Relaxed structures: Fm-3m MgS(100) on P21/c La2SiO5(100)

4 cells of MgS(100) on 1 of La2SiO5(100), with [01-1] along [001]; the film is strained by +2.4% and −4.3% in the plane and +0.7% along its normal. The learned potential PET-MAD placed the film on the substrate, for up to three pairs of terminations. DFT then relaxed up to 6 Å on each side of the interface, with the rest of the substrate held and the rest of the film rigid, and the same atoms of each slab alone.

The strained slab of Fm-3m MgS(100) alone (28 Mg and 28 S atoms), relaxed in r2SCAN+rVV10:
56
Lattice="7.0117 0 0 0 7.5015 0 0 0 28.8" pbc="T T F"
S 1.469 0.001 6.497
S 4.975 0.001 6.497
S 1.469 3.752 6.497
S 4.975 3.752 6.497
Mg 3.222 1.877 6.69
Mg 6.728 1.877 6.69
Mg 3.222 5.627 6.69
Mg 6.728 5.627 6.69
Mg 1.47 0.002 9.136
Mg 4.975 0.002 9.136
Mg 1.47 3.752 9.136
Mg 4.975 3.752 9.136
S 3.222 1.877 9.202
S 6.728 1.877 9.202
S 3.222 5.628 9.202
S 6.728 5.628 9.202
S 1.47 0.002 11.792
S 4.976 0.002 11.792
Mg 3.223 1.878 11.792
Mg 6.729 1.878 11.792
S 1.47 3.753 11.792
S 4.976 3.753 11.792
Mg 3.223 5.629 11.792
Mg 6.729 5.629 11.792
Mg 1.47 0.002 14.4
Mg 4.976 0.002 14.4
S 3.223 1.878 14.4
S 6.729 1.878 14.4
Mg 1.47 3.753 14.4
Mg 4.976 3.753 14.4
S 3.223 5.629 14.4
S 6.729 5.629 14.4
S 1.47 0.002 17.008
S 4.976 0.002 17.008
Mg 3.223 1.878 17.008
Mg 6.729 1.878 17.008
S 1.47 3.753 17.008
S 4.976 3.753 17.008
Mg 3.223 5.629 17.008
Mg 6.729 5.629 17.008
S 3.222 1.875 19.583
S 6.728 1.875 19.583
S 3.222 5.625 19.583
S 6.728 5.625 19.583
Mg 1.469 0.001 19.666
Mg 4.975 0.001 19.666
Mg 1.469 3.752 19.666
Mg 4.975 3.752 19.666
Mg 3.219 1.877 22.099
Mg 6.725 1.877 22.099
Mg 3.219 5.627 22.099
Mg 6.725 5.627 22.099
S 1.468 3.749 22.287
S 4.974 3.749 22.287
S 1.468 7.5 22.287
S 4.974 7.5 22.287
